Relaxed structures from a DFT study of the asymmetric 43.1° grain boundary (3 -15 5)/(13 -9 3) (Σ37) in CsCl-type RuAl

They can include metastable forms and reference structures, such as a clean host or a free molecule. Learned potentials proposed many of the starting structures, and made any amorphous part.

A form of the boundary (161 Al and 161 Ru atoms), relaxed in r2SCAN:
322
Lattice="9.4332 0 -0.0017 -0.9433 15.1813 0.0017 -1.6923 2.7517 30.452" pbc="T T T"
Al 4.245 7.591 0
Ru 6.138 3.005 0.059
Al 7.07 13.64 0.211
Al 1.417 4.467 0.326
Ru -0.47 9.063 0.299
Ru 2.362 15.094 0.459
Ru 6.136 5.929 0.617
Al 4.24 10.539 0.603
Al 8.01 1.368 0.742
Al 1.43 7.403 0.903
Ru -0.472 12.002 0.86
Ru 3.31 2.829 0.972
Ru 6.134 8.892 1.22
Al 4.231 13.464 1.155
Al 8.025 4.291 1.271
Ru -0.479 14.921 1.395
Ru 3.311 5.753 1.528
Al 1.411 10.361 1.514
Al 5.198 1.193 1.663
Al 8.013 7.218 1.829
Ru 6.122 11.836 1.807
Ru 0.47 2.662 1.916
Al 1.407 13.28 2.07
Al 5.204 4.109 2.179
Ru 3.307 8.709 2.155
Al 8.003 10.188 2.438
Ru 6.112 14.745 2.353
Al 2.363 1.013 2.549
Ru 0.489 5.584 2.479
Al 5.207 7.044 2.705
Ru 3.286 11.646 2.738
Ru 7.078 2.495 2.893
Ru 0.461 8.5 3.047
Al 8.001 13.107 2.984
Al 2.363 3.963 3.076
Ru 3.275 14.585 3.294
Ru 7.091 5.406 3.411
Al 5.176 10.059 3.351
Al 8.906 0.89 3.518
Al 2.365 6.919 3.614
Ru 0.433 11.445 3.665
Ru 4.23 2.313 3.762
Ru 7.056 8.336 3.977
Al 5.088 12.94 3.965
Al 8.946 3.802 4.053
Al 2.317 9.84 4.224
Ru 0.432 14.424 4.184
Ru 4.227 5.281 4.296
Al 6.069 0.741 4.481
Al -0.514 6.694 4.536
Ru 1.412 2.161 4.626
Ru 7.033 11.302 4.622
Al 2.281 12.756 4.802
Al 6.076 3.605 4.909
Ru 4.313 8.132 4.878
Al -0.485 9.555 5.098
Ru 6.987 14.27 5.108
Ru 1.452 5.22 5.277
Al 3.232 0.535 5.365
Al 6.097 6.366 5.452
Al -0.527 12.682 5.642
Al 3.35 3.461 5.714
Ru 4.11 11.053 5.69
Ru 7.942 2.254 5.912
Al 6.126 9.46 5.983
Al -0.58 15.63 6.087
Ru 4.039 14.182 6.221
Ru 3.121 6.597 6.356
Ru 8.401 5.176 6.512
Ru 1.161 10.703 6.522
Al 5.883 12.553 6.506
Al 0.768 3.304 6.558
Ru 0.712 7.544 6.658
Al 2.954 9.061 6.713
Ru 5.011 1.914 6.971
Al 6.082 15.468 6.971
Ru 6.022 4.31 7.359
Al 2.693 12.39 7.358
Ru 8.127 9.344 7.5
Ru 0.77 13.978 7.501
Ru 2.372 1.365 7.647
Al 7.153 7.005 7.692
Ru 5.16 8.551 8.046
Al -0.453 11.7 8.022
Ru 3.3 3.753 8.103
Ru 7.288 13.482 8.235
Al 1.366 5.375 8.347
Al 4.429 6.088 8.299
Al 6.311 10.841 8.461
Ru 2.403 7.743 8.727
Al -1.232 15.742 8.65
Ru 7.09 2.165 8.836
Ru 0.416 2.928 8.779
Ru 4.526 12.546 8.837
Al 3.421 10.198 9.015
Al 7.992 4.647 9.111
Ru -0.319 7.053 9.104
Al 5.23 14.933 9.22
Al 0.602 9.459 9.297
Ru 4.288 1.466 9.444
Ru 1.563 11.826 9.488
Al 2.515 14.203 9.498
Al 5.265 3.833 9.785
Ru 6.239 6.257 9.881
Al 7.168 8.641 9.919
Ru 8.135 11.029 10.132
Al -0.336 13.463 10.124
Ru 0.661 15.831 10.164
Al 2.459 3.037 10.378
Ru 3.319 5.483 10.412
Al 4.327 7.878 10.521
Ru 5.308 10.247 10.639
Al 6.259 12.684 10.701
Ru 0.565 4.701 10.844
Ru 7.186 15.064 10.809
Al -0.421 2.238 10.991
Al 1.464 7.107 11.067
Ru 2.437 9.485 11.169
Al 3.431 11.903 11.246
Al 6.22 1.539 11.37
Ru 4.319 14.305 11.351
Ru 7.162 3.925 11.465
Al 8.145 6.328 11.59
Ru -0.38 8.738 11.657
Al 0.598 11.149 11.834
Ru 1.531 13.557 11.871
Al 2.464 15.953 11.976
Ru 4.341 3.154 12.053
Al 5.26 5.557 12.161
Ru 6.23 7.953 12.251
Al 7.171 10.363 12.409
Ru -1.308 12.782 12.454
Ru 1.508 2.384 12.631
Al -0.367 15.173 12.558
Al 2.429 4.793 12.717
Ru 3.385 7.205 12.826
Al 4.345 9.605 12.924
Ru 5.287 12.019 13.011
Al 6.227 14.41 13.109
Ru 8.085 1.631 13.214
Al -0.373 4.048 13.22
Ru 0.558 6.443 13.365
Al 1.496 8.851 13.459
Ru 2.465 11.253 13.572
Al 3.398 13.655 13.669
Ru 4.34 16.061 13.731
Al 6.219 3.287 13.807
Ru 7.17 5.675 13.913
Al 8.114 8.088 13.993
Ru -0.372 10.486 14.134
Al 0.576 12.894 14.203
Ru 1.514 15.293 14.311
Al 3.392 2.516 14.387
Ru 4.332 4.918 14.472
Al 5.283 7.321 14.564
Ru 6.227 9.724 14.69
Al 7.18 12.132 14.766
Al 0.573 1.758 14.934
Ru -1.316 14.531 14.882
Ru 1.495 4.16 15.022
Al 2.443 6.559 15.129
Ru 3.396 8.968 15.226
Al 4.349 11.377 15.323
Ru 5.297 13.776 15.429
Al 6.219 16.178 15.518
Ru 8.109 3.405 15.57
Al -0.388 5.804 15.685
Ru 0.565 8.212 15.761
Al 1.509 10.615 15.887
Ru 2.46 13.018 15.98
Ru 5.278 2.643 16.14
Al 3.4 15.42 16.065
Al 6.216 5.042 16.248
Ru 7.164 7.45 16.318
Al -1.322 9.848 16.458
Ru -0.378 12.261 16.539
Al 0.573 14.649 16.644
Ru 2.452 1.875 16.72
Al 3.394 4.281 16.783
Ru 4.327 6.683 16.88
Al 5.296 9.085 16.992
Ru 6.234 11.493 17.087
Al 7.165 13.888 17.231
Ru -1.293 16.305 17.237
Al 0.565 3.526 17.343
Ru 1.505 5.917 17.44
Al 2.448 8.331 17.527
Ru 3.407 10.731 17.626
Al 4.363 13.143 17.734
Ru 5.284 15.552 17.82
Al 7.159 2.763 17.893
Ru 8.1 5.154 17.997
Al -0.379 7.573 18.042
Ru 0.562 9.983 18.2
Al 1.532 12.379 18.291
Ru 2.451 14.782 18.398
Al 4.328 1.983 18.475
Ru 5.261 4.379 18.581
Al 6.194 6.787 18.618
Ru 7.172 9.198 18.794
Al -1.353 11.608 18.861
Ru -0.37 14.011 18.986
Ru 2.473 3.631 19.1
Al 0.572 16.397 19.082
Al 3.361 6.033 19.206
Ru 4.355 8.451 19.282
Al 5.328 10.829 19.384
Al 7.213 15.698 19.461
Ru -0.394 2.872 19.642
Ru 6.227 13.235 19.607
Al 0.533 5.252 19.75
Ru 1.484 7.689 19.813
Al 2.465 10.058 19.93
Ru 3.473 12.453 20.039
Al 4.333 14.899 20.074
Ru 6.131 2.105 20.287
Al 7.128 4.473 20.327
Ru -1.343 6.907 20.319
Al -0.376 9.295 20.533
Ru 0.553 11.679 20.57
Al 1.527 14.103 20.667
Al 4.277 3.733 20.953
Ru 5.229 6.11 20.964
Ru 2.504 16.47 21.008
Al 1.562 3.003 21.231
Al 6.19 8.477 21.154
Ru 7.111 10.883 21.347
Al -1.2 13.289 21.34
Al 3.372 7.738 21.436
Ru 2.266 5.39 21.615
Ru -0.298 15.771 21.615
Ru 4.39 10.193 21.724
Ru 6.376 15.008 21.672
Al 8.024 2.194 21.801
Al 0.481 7.095 21.99
Al 5.426 12.561 22.104
Ru -0.496 4.454 22.217
Al 2.363 11.848 22.152
Ru 3.492 14.183 22.348
Al 7.245 6.236 22.429
Ru 1.632 9.385 22.406
Al -0.361 10.931 22.759
Ru 4.42 16.571 22.804
Ru 6.022 3.958 22.951
Ru -1.335 8.592 22.951
Al 4.1 5.547 23.094
Ru 0.77 13.626 23.093
Al 0.71 2.468 23.48
Ru 1.781 16.022 23.481
Al 3.838 8.875 23.738
Ru 6.08 10.392 23.793
Al 0.909 5.383 23.946
Ru 5.631 7.233 23.929
Ru -1.609 12.76 23.94
Al 6.024 14.632 23.893
Ru 3.671 11.339 24.095
Ru 2.753 3.754 24.23
Al 7.372 2.306 24.364
Al 0.666 8.476 24.468
Ru -1.15 15.682 24.539
Al 3.442 14.475 24.738
Al 7.319 5.254 24.809
Ru 2.682 6.883 24.762
Al 0.695 11.57 24.999
Al 3.56 17.401 25.086
Ru 5.34 12.716 25.174
Ru -0.195 3.666 25.344
Al 7.277 8.381 25.353
Al 0.716 14.332 25.542
Al 4.511 5.18 25.649
Ru 2.479 9.804 25.573
Ru -0.241 6.634 25.829
Ru 5.38 15.775 25.825
Al 7.306 11.242 25.915
Al 0.723 17.195 25.97
Al 4.475 8.096 26.228
Ru 2.565 12.655 26.155
Ru 6.361 3.512 26.267
Al -2.154 14.134 26.398
Al 1.704 4.996 26.487
Ru -0.264 9.6 26.474
Ru 2.562 15.623 26.689
Ru 6.359 6.491 26.786
Al 4.427 11.017 26.837
Al -2.114 17.046 26.934
Ru -0.299 12.53 27.041
Al 1.616 7.877 27.1
Ru 3.517 3.351 27.157
Ru 6.331 9.436 27.405
Al 4.429 13.973 27.375
Al -1.209 4.829 27.468
Ru -0.286 15.441 27.559
Ru 3.506 6.29 27.714
Al 1.585 10.892 27.747
Al 4.429 16.923 27.902
Al -1.211 7.748 28.013
Ru 6.303 12.352 27.973
Ru 0.68 3.191 28.098
Ru 3.485 9.227 28.296
Al 1.588 13.827 28.273
Al 5.385 4.656 28.382
Ru 6.322 15.274 28.535
Ru 0.67 6.1 28.644
Al -1.221 10.718 28.622
Al 1.594 16.743 28.788
Al 5.381 7.575 28.937
Ru 3.481 12.183 28.924
Ru 7.271 3.015 29.056
Ru 0.658 9.044 29.231
Al -1.233 13.645 29.18
Al 2.562 4.472 29.296
Al 5.362 10.533 29.549
Ru 3.483 15.107 29.479
Ru 7.264 5.934 29.592
Al -1.218 16.568 29.709
Al 2.552 7.397 29.849
Ru 0.656 12.007 29.835
Ru 4.43 2.842 29.993
Al 5.375 13.469 30.125
Al -0.278 4.296 30.24
Ru 7.262 8.873 30.153
Ru 0.654 14.931 30.392

A form of the boundary (163 Al and 163 Ru atoms), relaxed in r2SCAN:
326
Lattice="9.4332 0 -0.0007 -0.9433 15.1813 -0.003 -1.1327 2.3539 30.7893" pbc="T T T"
Al 4.245 7.591 0
Ru 6.13 3.005 0.102
Al 7.079 13.635 0.188
Ru -0.467 9.065 0.274
Al 1.416 4.473 0.378
Al 4.246 10.535 0.547
Ru 2.359 15.096 0.465
Ru 6.128 5.939 0.65
Al 8.021 1.369 0.742
Ru -0.469 11.994 0.825
Al 1.427 7.404 0.908
Ru 3.3 2.831 1.029
Al 4.25 13.458 1.114
Ru 6.13 8.887 1.204
Al 8.014 4.296 1.312
Ru -0.47 14.928 1.408
Al 1.423 10.365 1.473
Ru 3.304 5.761 1.576
Al 5.185 1.193 1.691
Ru 6.139 11.809 1.745
Al 8.023 7.228 1.835
Ru 0.47 2.653 1.959
Al 1.413 13.28 2.042
Ru 3.313 8.703 2.108
Al 5.192 4.118 2.241
Ru 6.139 14.752 2.331
Al 8.027 10.181 2.392
Ru 0.479 5.589 2.483
Al 2.358 1.03 2.622
Ru 3.304 11.642 2.674
Al 5.191 7.046 2.764
Ru 7.071 2.48 2.893
Ru 0.481 8.534 3.005
Al 8.021 13.109 2.961
Al 2.34 3.941 3.165
Al 5.171 10.009 3.344
Ru 3.292 14.559 3.265
Ru 7.088 5.426 3.451
Al 8.931 0.878 3.575
Ru 0.454 11.467 3.617
Al 2.352 6.916 3.689
Ru 4.236 2.313 3.841
Al 5.186 12.9 3.842
Ru 7.073 8.359 3.949
Al 8.953 3.759 4.056
Al 2.386 9.841 4.184
Ru 0.464 14.395 4.2
Ru 4.207 5.251 4.375
Al 6.117 0.709 4.475
Al -0.447 6.781 4.54
Ru 7.058 11.287 4.543
Ru 1.392 2.147 4.789
Al 2.274 12.7 4.801
Ru 4.29 8.16 4.908
Al 6.068 3.603 4.959
Al -0.522 9.668 5.059
Ru 7.05 14.206 5.12
Ru 1.364 5.13 5.293
Al 3.267 0.513 5.36
Al 6.055 6.531 5.489
Ru 4.205 11.105 5.531
Al -0.491 12.621 5.695
Ru 7.903 2.084 5.847
Ru 1.364 8.156 5.784
Al 3.24 3.431 5.872
Ru 4.174 13.979 5.94
Al 6.19 9.447 6.025
Ru 7.989 5.026 6.127
Al -0.519 15.542 6.173
Al 3.123 6.447 6.382
Ru 1.307 10.768 6.416
Al 6.024 12.437 6.542
Al 0.454 3.381 6.738
Ru 5.185 1.822 6.823
Al 3.291 9.175 6.853
Al 6.129 15.291 7.061
Al 0.401 6.512 7.194
Al 2.935 12.251 7.389
Ru 8.402 9.041 7.525
Ru 0.981 13.848 7.473
Ru 6.304 4.036 7.621
Ru 2.369 1.443 7.684
Al 3.276 14.954 7.828
Al 7.317 6.732 7.855
Ru 5.425 8.357 8.132
Al -0.245 11.504 8.065
Ru 3.796 3.553 8.309
Ru 7.499 13.277 8.304
Al 4.653 5.95 8.461
Al 6.559 10.672 8.538
Ru 1.77 5.003 8.595
Ru 2.643 7.555 8.752
Al -0.958 15.454 8.775
Ru 7.401 1.96 8.918
Ru 8.545 4.539 8.863
Ru 4.738 12.463 8.92
Ru 0.703 2.646 9.025
Al 3.719 10.039 9.201
Al 0.843 9.254 9.419
Ru 1.802 11.617 9.532
Al 5.564 14.78 9.471
Ru -0.128 6.849 9.554
Ru 4.541 1.281 9.66
Ru 6.525 5.995 10.046
Al 7.382 8.467 10.031
Al 2.747 13.868 9.985
Al 5.612 3.607 10.06
Ru 8.396 10.828 10.212
Al -0.07 13.232 10.261
Ru 0.952 15.603 10.3
Al 2.751 2.86 10.576
Ru 3.606 5.281 10.571
Al 4.578 7.698 10.621
Ru 5.578 10.082 10.761
Al 6.525 12.477 10.824
Ru 0.834 4.535 10.965
Ru 7.489 14.839 10.974
Al -0.126 1.997 11.195
Al 1.793 6.94 11.213
Ru 2.696 9.307 11.299
Al 3.68 11.704 11.409
Al 6.529 1.363 11.549
Ru 7.541 3.752 11.575
Ru 4.631 14.102 11.576
Al 8.397 6.139 11.827
Ru -0.12 8.559 11.824
Al 0.853 10.941 11.952
Ru 1.767 13.316 12.117
Al 2.736 15.741 12.16
Ru 4.631 2.954 12.26
Al 5.577 5.355 12.348
Ru 6.492 7.772 12.383
Al 7.446 10.173 12.547
Ru -1.035 12.568 12.606
Al -0.08 14.981 12.721
Ru 1.801 2.2 12.804
Al 2.727 4.606 12.885
Ru 3.679 7.007 12.962
Al 4.609 9.41 13.069
Ru 5.561 11.808 13.169
Al 6.524 14.198 13.3
Ru 8.371 1.426 13.387
Al -0.093 3.836 13.434
Ru 0.852 6.238 13.518
Al 1.781 8.641 13.618
Ru 2.725 11.041 13.738
Al 3.677 13.445 13.86
Ru 4.627 15.869 13.896
Al 6.528 3.096 13.966
Ru 7.46 5.477 14.083
Al 8.392 7.886 14.163
Ru -0.09 10.28 14.297
Al 0.832 12.679 14.408
Ru 1.787 15.085 14.483
Al 3.671 2.308 14.577
Ru 4.623 4.718 14.637
Al 5.567 7.124 14.72
Ru 6.505 9.521 14.852
Al 7.451 11.925 14.931
Ru -1.035 14.331 15.039
Al 0.857 1.56 15.104
Ru 1.787 3.968 15.186
Al 2.735 6.363 15.294
Ru 3.677 8.765 15.395
Al 4.62 11.166 15.495
Ru 5.568 13.561 15.604
Al 6.498 15.969 15.686
Ru 8.39 3.198 15.751
Al -0.096 5.604 15.859
Ru 0.85 8.008 15.938
Al 1.787 10.405 16.07
Ru 2.732 12.811 16.153
Al 3.683 15.221 16.213
Ru 5.568 2.444 16.307
Al 6.523 4.85 16.382
Ru 7.445 7.249 16.493
Al -1.037 9.643 16.627
Ru -0.105 12.052 16.706
Al 0.827 14.433 16.824
Ru 2.728 1.66 16.893
Al 3.678 4.084 16.93
Ru 4.629 6.488 17.052
Al 5.573 8.888 17.172
Ru 6.503 11.291 17.272
Al 7.448 13.693 17.356
Ru -1.017 16.103 17.403
Al 0.831 3.331 17.49
Ru 1.794 5.721 17.621
Al 2.746 8.12 17.721
Ru 3.675 10.522 17.828
Al 4.628 12.923 17.904
Ru 5.554 15.329 17.986
Al 7.435 2.548 18.069
Ru 8.39 4.961 18.184
Al -0.092 7.356 18.242
Ru 0.863 9.757 18.407
Al 1.778 12.174 18.442
Ru 2.724 14.575 18.529
Al 4.619 1.788 18.63
Ru 5.588 4.213 18.673
Al 6.502 6.588 18.837
Ru 7.475 8.97 18.966
Al -1.042 11.39 18.963
Ru 2.724 3.427 19.213
Ru -0.186 13.777 19.215
Al 0.826 16.166 19.241
Al 3.675 5.825 19.381
Ru 4.659 8.222 19.49
Al 5.562 10.59 19.577
Al 7.481 15.532 19.595
Ru -0.134 2.69 19.816
Ru 6.521 12.994 19.824
Al 0.83 5.052 19.966
Ru 1.777 7.447 20.029
Al 2.777 9.831 20.169
Ru 3.749 12.248 20.218
Al 4.604 14.669 20.214
Ru 6.403 1.926 20.49
Al 7.424 4.297 20.529
Ru -1.041 6.701 20.578
Ru 0.83 11.534 20.744
Al 1.743 13.922 20.73
Al 4.607 3.661 20.804
Al -0.027 9.062 20.759
Ru 2.814 16.248 21.129
Ru 7.483 10.68 21.235
Al 1.791 2.749 21.318
Ru 5.553 5.912 21.258
Al 6.512 8.275 21.371
Al 3.636 7.49 21.589
Ru 6.652 14.883 21.765
Ru 2.617 5.066 21.869
Ru -1.19 12.99 21.926
Ru -0.046 15.569 21.871
Al 8.313 2.076 22.015
Ru 4.712 9.974 22.037
Ru 5.585 12.526 22.194
Al 0.795 6.857 22.252
Al 2.702 11.579 22.328
Ru -0.144 4.252 22.486
Ru 3.559 13.976 22.481
Al 7.6 6.025 22.724
Ru 1.93 9.173 22.658
Al 0.037 10.797 22.935
Al 4.078 2.575 22.962
Ru 4.986 16.086 23.106
Ru 1.051 13.493 23.169
Ru 6.374 3.681 23.316
Ru -1.047 8.488 23.265
Al 4.42 5.278 23.401
Al 6.954 11.017 23.596
Al 1.226 2.239 23.729
Al 4.064 8.354 23.936
Ru 2.17 15.707 23.967
Al 6.901 14.148 24.052
Al 1.331 5.092 24.248
Ru 6.048 6.761 24.373
Al 4.232 11.082 24.407
Al 7.874 1.987 24.617
Ru -0.634 12.503 24.663
Al 1.164 8.082 24.765
Ru 3.181 3.55 24.85
Al 4.115 14.098 24.918
Ru -0.549 15.445 24.942
Ru 5.991 9.373 25.006
Al 7.846 4.908 25.095
Ru 3.15 6.424 25.259
Al 1.3 10.998 25.301
Al 4.088 17.017 25.43
Ru 5.99 12.399 25.496
Ru 0.305 3.323 25.67
Al 7.877 7.861 25.731
Al 1.287 13.926 25.831
Ru 3.065 9.37 25.881
Al 5.08 4.829 25.989
Ru 5.962 15.382 26.001
Ru 0.297 6.242 26.247
Al 7.802 10.748 26.249
Al 1.238 16.82 26.314
Ru 3.148 12.278 26.415
Ru 6.891 3.134 26.59
Al 4.969 7.688 26.606
Al -1.599 13.77 26.734
Ru 0.282 9.17 26.84
Al 2.169 4.629 26.947
Ru 3.119 15.216 26.948
Al 5.003 10.613 27.101
Ru 6.901 6.062 27.173
Al -1.576 16.651 27.215
Ru 0.266 12.103 27.339
Al 2.184 7.52 27.446
Ru 4.063 2.97 27.525
Al 5.014 13.588 27.624
Al -0.666 4.42 27.829
Ru 6.874 8.995 27.785
Ru 0.284 15.05 27.897
Al 2.164 10.483 28.025
Ru 4.05 5.887 28.116
Al 4.997 16.499 28.168
Ru 6.876 11.94 28.306
Al -0.672 7.348 28.398
Ru 1.216 2.777 28.459
Al 2.163 13.411 28.549
Al 5.942 4.249 28.748
Ru 4.042 8.827 28.682
Ru 6.885 14.876 28.831
Ru 1.216 5.72 29.045
Al -0.668 10.301 28.955
Al 2.17 16.336 29.099
Ru 4.051 11.768 29.214
Al 5.932 7.164 29.317
Ru 7.825 2.601 29.381
Al -0.659 13.233 29.477
Ru 1.224 8.642 29.586
Al 3.105 4.071 29.675
Ru 4.055 14.698 29.76
Al 5.928 10.125 29.881
Ru 7.824 5.535 29.965
Al -0.666 16.161 30.047
Ru 1.227 11.59 30.14
Al 3.109 6.994 30.242
Ru 4.996 2.433 30.324
Al 5.939 13.056 30.411
Ru 7.821 8.464 30.515
Al 0.276 3.894 30.602
Ru 1.224 14.524 30.688
